Relaxed structures from a DFT study of Tc on Si's site in SiO2 (P3221)

They can include metastable forms and reference structures, such as a clean host or a free molecule. Learned potentials proposed many of the starting structures, and made any amorphous part.

A periodic cell (O96Si47Tc, charge +1, net moment 2 μB), relaxed in r2SCAN:
144
Lattice="-12.2978 4.2601 0 -2.4596 -12.7802 0 7.3787 4.2601 10.8319" pbc="T T T"
Si -8.482 -6.261 0.004
Tc -13.434 -6.221 0.002
Si -3.637 -6.216 0.006
Si -11.003 -2.025 0.01
Si -1.166 -2.004 0.002
Si -8.534 2.249 0.008
O -4.588 -10.285 0.627
O -7.027 -6.002 0.637
O -2.153 -6.032 0.61
O -4.617 -1.775 0.636
O -11.997 2.505 0.629
O -7.073 2.497 0.635
O -11.789 -5.853 0.674
O -9.547 -1.771 0.652
O -9.445 -6.803 1.201
O -4.592 -6.75 1.193
O -12.004 -2.543 1.17
O -7.077 -2.501 1.159
O -2.161 -2.496 1.177
O -9.54 1.761 1.171
O -4.598 1.789 1.162
O -2.188 -11.081 1.35
Si -6.058 -6.518 1.826
Si -1.17 -6.542 1.791
Si -8.529 -2.257 1.81
Si -3.632 -2.285 1.81
Si -11.009 1.989 1.8
Si -6.066 2.002 1.801
Si -3.731 -10.777 1.894
Si -10.862 -6.532 1.89
O -11.581 -7.879 2.379
O -6.59 -7.911 2.44
O -1.707 -7.95 2.397
O -4.142 -3.677 2.449
O 0.759 -3.653 2.435
O -6.576 0.614 2.438
O -9.039 -3.646 2.458
O -1.782 0.611 2.476
O -3.62 -9.642 3.019
O -6.014 -5.417 3.006
O -1.099 -5.438 2.969
O -3.6 -1.185 2.999
O -8.457 -1.137 2.974
O 1.343 -1.137 2.953
O -6.016 3.124 2.963
O -10.832 -5.452 3.071
Si -7.535 -8.517 3.605
Si -2.627 -8.505 3.612
Si -5.078 -4.262 3.632
Si -0.167 -4.279 3.604
Si -7.515 0.009 3.608
Si -10.026 4.274 3.585
Si -9.925 -4.245 3.664
Si -2.687 -0.037 3.656
O -8.478 -7.362 4.227
O -3.526 -7.321 4.214
O -1.101 -3.133 4.25
O -8.448 1.165 4.238
O 1.349 1.167 4.225
O -10.891 -3.12 4.284
O -6.009 -3.103 4.256
O -3.612 1.114 4.295
O -9.061 3.676 4.727
O -1.693 -9.127 4.771
O -4.159 -4.861 4.823
O 0.779 -4.882 4.768
O -8.974 -4.84 4.822
O -6.583 -0.599 4.781
O -1.703 -0.632 4.786
O -4.146 3.644 4.776
Si -8.515 -6.268 5.419
Si -3.603 -6.25 5.421
Si 1.312 -6.248 5.434
Si -6.064 -1.985 5.419
Si -1.144 -2.01 5.411
Si -8.526 2.302 5.382
Si -3.637 2.262 5.435
Si 1.29 2.267 5.413
O -7.044 -6.091 6.05
O 0.323 -1.753 6.027
O 2.754 2.497 6.047
O -7.065 2.595 6.004
O -2.149 -6.005 6.067
O -4.601 -1.763 6.07
O -9.533 -1.723 6.091
O -2.17 2.483 6.062
O -4.585 -6.84 6.566
O 0.311 -6.76 6.592
O -7.063 -2.473 6.597
O -2.123 -2.502 6.6
O 2.789 -2.457 6.568
O -4.635 1.789 6.615
O 0.291 1.752 6.572
O -7.076 6.022 6.57
Si -6.05 -6.626 7.197
Si -1.15 -6.518 7.23
Si -8.528 -2.263 7.231
Si -3.589 -2.277 7.217
Si 1.32 -2.242 7.204
Si -1.165 1.985 7.228
Si 3.76 1.998 7.21
Si -6.112 2.057 7.188
O -4.092 -3.695 7.822
O 0.803 -3.636 7.835
O -6.717 0.663 7.751
O -1.684 -7.901 7.863
O -9.042 -3.651 7.864
O -1.688 0.596 7.868
O 3.242 0.615 7.856
O -4.14 4.793 7.856
O -5.961 -5.507 8.367
O -1.073 -5.399 8.395
O 3.847 -5.439 8.45
O -3.55 -1.194 8.425
O 1.369 -1.137 8.383
O -6.066 3.108 8.411
O -1.09 3.105 8.392
O 3.827 3.117 8.376
Si -5.011 -4.366 8.948
Si -7.629 0.106 8.942
Si 2.306 -8.526 9.021
Si -0.123 -4.25 9.009
Si -2.609 -0.023 9.041
Si 2.293 0.021 9.022
Si -5.093 4.234 9.04
Si -0.159 4.26 9.026
O -6.049 -3.189 9.5
O 3.74 -3.052 9.633
O 1.35 1.173 9.639
O 1.379 -7.371 9.658
O -1.056 -3.109 9.664
O -3.558 1.113 9.678
O -6.007 5.406 9.662
O -1.103 5.414 9.655
O -6.571 -0.362 10.148
O -4.146 -4.867 10.207
O 0.826 -4.858 10.17
O -1.68 -0.63 10.219
O 3.215 -0.569 10.218
O -4.169 3.614 10.208
O 5.699 3.647 10.194
O 0.773 3.665 10.205
Si 1.312 -6.249 10.814
Si 1.297 2.27 10.826

A periodic cell (O96Si47Tc, net moment 1 μB), relaxed in r2SCAN:
144
Lattice="-12.2978 4.2601 0 -2.4596 -12.7802 0 7.3787 4.2601 10.8319" pbc="T T T"
Si -8.52 -6.252 0.006
Si -3.61 -6.252 0.003
Si -11.003 -2.022 0.007
Si -6.079 -2 -0.001
Si -8.552 2.272 0.002
O -2.151 -6.005 0.646
O -9.544 -1.762 0.646
O -12.003 2.47 0.621
O -7.085 2.517 0.624
O -4.577 -10.313 0.65
O -7.068 -6 0.658
O -4.621 -1.78 0.653
O -11.931 -5.625 0.882
O -9.537 -6.758 1.158
O -4.609 -6.75 1.172
O -11.99 -2.515 1.184
O -7.081 -2.506 1.16
O -2.166 -2.506 1.179
O -9.54 1.764 1.176
O -4.609 1.802 1.155
O -2.176 -11.219 1.391
Si -6.069 -6.523 1.815
Si -1.158 -6.541 1.804
Si -8.535 -2.253 1.808
Si -3.632 -2.299 1.822
Si -11.011 1.991 1.8
Si -6.077 2.019 1.786
Si -3.675 -10.832 1.889
Si -10.946 -6.442 1.881
O -6.597 -7.918 2.428
O -1.707 -7.94 2.401
O -11.605 -7.84 2.358
O -6.585 0.626 2.42
O -4.135 -3.699 2.45
O 0.772 -3.652 2.452
O -9.043 -3.639 2.461
O -1.821 0.594 2.496
O 1.329 -1.128 2.942
O -3.596 -9.674 3.013
O -6.013 -5.431 3.005
O -1.082 -5.445 2.993
O -3.614 -1.213 3.021
O -8.458 -1.128 2.968
O -6.031 3.133 2.957
O -10.764 -5.492 3.173
Si -10.041 4.302 3.548
Si -7.543 -8.511 3.597
Si -2.624 -8.525 3.598
Si -5.074 -4.282 3.635
Si -0.156 -4.28 3.619
Si -7.509 0.016 3.599
Si -9.891 -4.245 3.694
Si -2.712 -0.049 3.672
O -8.467 -7.347 4.225
O -3.529 -7.343 4.207
O -8.429 1.172 4.244
O 1.33 1.165 4.238
O -10.853 -3.111 4.311
O -5.997 -3.115 4.253
O -1.101 -3.137 4.253
O -3.645 1.094 4.317
O -9.071 3.691 4.683
O -1.684 -9.117 4.773
O -4.164 -4.89 4.828
O 0.789 -4.875 4.788
O -8.902 -4.802 4.843
O -6.564 -0.609 4.751
O -1.738 -0.647 4.812
O -4.148 3.641 4.757
Si -8.493 -6.254 5.419
Si -3.604 -6.282 5.42
Si -6.062 -1.99 5.412
Si -1.17 -2.026 5.425
Si -8.528 2.337 5.36
Si -3.654 2.263 5.433
Si 1.288 2.272 5.412
Si 1.328 -6.24 5.457
O -7.02 -6.116 6.049
O 0.294 -1.757 6.043
O -7.072 2.68 5.974
O -2.153 -6.02 6.072
O -4.605 -1.765 6.072
O -9.532 -1.699 6.131
O -2.185 2.488 6.055
O 2.748 2.499 6.054
O 2.778 -2.421 6.539
O -4.577 -6.892 6.56
O 0.31 -6.763 6.596
O -7.073 -2.479 6.573
O -2.148 -2.549 6.6
O -4.661 1.818 6.612
O 0.283 1.772 6.575
O -7.072 6.048 6.561
Si -6.039 -6.665 7.2
Si -1.147 -6.516 7.237
Si -3.61 -2.297 7.231
Si 1.318 -2.236 7.198
Si -1.176 1.997 7.221
Si 3.765 2.007 7.208
Si -6.151 2.081 7.16
Si -8.513 -2.256 7.258
O -6.82 0.697 7.628
O -4.141 -3.697 7.838
O 0.819 -3.629 7.844
O -4.159 4.753 7.836
O -1.678 -7.895 7.88
O -9.048 -3.653 7.861
O -1.696 0.607 7.852
O 3.258 0.619 7.853
O -5.946 -5.572 8.376
O -1.059 -5.39 8.393
O -3.53 -1.196 8.414
O 1.372 -1.127 8.372
O -6.093 3.092 8.42
O -1.1 3.118 8.386
O 3.824 3.122 8.377
O 3.881 -5.449 8.475
Si -7.516 0.069 8.94
Si 2.309 -8.523 9.024
Si -5.092 -4.35 8.966
Si -0.108 -4.245 9.02
Si -2.612 -0.017 9.031
Si 2.315 0.01 9.017
Si -5.11 4.217 9.034
Si -0.164 4.263 9.033
O -6.191 -3.256 9.457
O 1.381 -7.371 9.667
O -1.048 -3.111 9.675
O 3.828 -3.121 9.681
O -3.542 1.134 9.665
O 1.377 1.157 9.653
O -6.021 5.397 9.651
O -1.103 5.413 9.667
O -6.294 -0.379 9.908
O -4.181 -4.863 10.201
O 0.845 -4.859 10.174
O -1.656 -0.61 10.19
O 3.243 -0.611 10.187
O -4.178 3.615 10.206
O 0.77 3.647 10.201
O 5.687 3.631 10.196
Si 1.334 -6.249 10.827
Tc -6.082 -2.007 10.828
Si 6.206 2.243 10.829

A periodic cell (O96Si47Tc, charge -1, net moment 4 μB), relaxed in r2SCAN:
144
Lattice="-12.2978 4.2601 0 -2.4596 -12.7802 0 7.3787 4.2601 10.8319" pbc="T T T"
Si -6.015 -10.516 0.045
Tc -13.417 -6.164 0.003
Si -6.1 -1.97 0.003
Si -8.448 -6.327 0.1
O -11.561 -6.48 0.519
O -2.167 -6.068 0.469
O -6.938 -6.039 0.602
O -7.085 2.577 0.607
O -4.583 -10.33 0.733
O -9.574 -1.807 0.657
O -4.643 -1.75 0.657
O -11.98 2.563 0.669
O -12.053 -2.563 1.12
O -7.099 -2.519 1.148
O -2.157 -2.428 1.134
O -9.515 1.793 1.133
O -4.636 1.769 1.142
O -4.541 -6.794 1.163
O -9.216 -6.852 1.424
O -2.055 -10.75 1.718
Si -1.233 -6.535 1.708
Si -5.994 -6.543 1.817
Si -8.551 -2.287 1.811
Si -3.609 -2.235 1.803
Si -10.961 2.023 1.8
Si -6.094 2.039 1.768
Si -10.78 -6.724 1.864
Si -3.616 -10.677 1.992
O -1.781 -7.865 2.424
O -4.086 -3.634 2.447
O -11.477 0.606 2.381
O -6.652 0.658 2.39
O -6.536 -7.903 2.496
O -9.068 -3.663 2.464
O -11.307 -8.055 2.616
O -1.7 0.681 2.554
O -1.159 -5.337 2.8
O -10.899 -5.51 2.943
O -5.931 -5.412 2.972
O -8.45 -1.157 2.961
O 1.417 -1.163 3.001
O -3.546 -1.136 2.985
O -5.986 3.127 2.957
O -3.81 -9.516 3.124
Si -0.177 -4.265 3.496
Si -7.508 -8.528 3.629
Si -2.678 -8.478 3.625
Si -10.028 -4.327 3.585
Si -5.03 -4.239 3.612
Si -7.516 0.002 3.585
Si -2.629 0.005 3.667
Si -9.938 4.217 3.685
O -1.047 -3.075 4.146
O -11.057 -3.228 4.174
O -5.994 -3.096 4.214
O -8.459 -7.396 4.271
O -3.488 -7.262 4.296
O -8.476 1.105 4.267
O -3.609 1.091 4.344
O 1.432 1.116 4.3
O -1.701 -9.152 4.73
O 0.689 -4.964 4.665
O -6.509 -0.586 4.708
O -9.084 -4.888 4.776
O -4.113 -4.799 4.819
O -1.667 -0.615 4.808
O -4.162 3.607 4.822
O -9.104 3.582 4.913
Si 1.231 -6.338 5.307
Si -8.54 -6.263 5.416
Si -6.045 -1.979 5.387
Si -1.097 -2.013 5.366
Si 1.305 2.273 5.411
Si -3.589 -6.178 5.473
Si -8.541 2.188 5.465
Si -3.644 2.23 5.486
O -9.567 -1.867 5.835
O -7.076 -6.023 6.042
O 0.363 -1.791 6.012
O -2.142 -5.942 6.14
O -4.591 -1.819 6.07
O -7.07 2.43 6.069
O -2.183 2.443 6.132
O 2.751 2.552 6.081
O -2.082 -2.566 6.505
O -7.119 -2.423 6.498
O 0.299 -6.781 6.552
O -4.61 -6.749 6.583
O 2.771 -2.599 6.629
O 0.302 1.778 6.583
O -7.081 6.027 6.587
O -4.628 1.741 6.672
Si -8.599 -2.199 7.086
Si -6.074 -6.515 7.214
Si -3.534 -2.365 7.176
Si 1.315 -2.263 7.235
Si 3.763 2.038 7.231
Si -1.13 -6.525 7.254
Si -6.102 1.975 7.279
Si -1.142 1.972 7.274
O -3.922 -3.838 7.715
O -9.058 -3.561 7.822
O -1.671 -7.923 7.853
O 0.736 -3.609 7.898
O 3.25 0.664 7.897
O -4.133 4.877 7.855
O -6.639 0.624 7.96
O -1.59 0.583 7.961
O 3.579 -5.21 8.09
O -6.002 -5.385 8.35
O -3.412 -1.259 8.349
O 1.37 -1.09 8.348
O -1.083 3.115 8.419
O -6.059 3.161 8.376
O 3.862 3.167 8.383
O -0.998 -5.475 8.471
Si -5.012 -4.205 8.874
Si 4.465 -4.161 8.945
Si 2.353 -8.467 9.003
Si 2.274 0.057 9.033
Si -5.063 4.249 9.019
Si -0.156 4.281 9.034
Si -0.111 -4.282 9.093
O -5.829 -2.869 9.123
Si -2.551 -0.11 9.07
O 3.581 -2.872 9.418
O 1.324 1.223 9.621
O -1.08 5.455 9.632
O 1.419 -7.354 9.691
O -3.535 1.016 9.69
O -5.949 5.405 9.705
O -1.084 -3.193 9.77
O -4.203 -4.838 10.142
O -4.122 3.554 10.132
O 5.78 3.675 10.129
O 0.889 -4.853 10.227
O 0.759 3.694 10.234
O 4.969 -4.812 10.287
O -1.66 -0.709 10.283
O 3.144 -0.507 10.278
Si 3.699 -1.956 10.748
Si -3.634 2.176 10.812
Si 6.26 2.305 10.823
Si -1.167 6.591 10.786
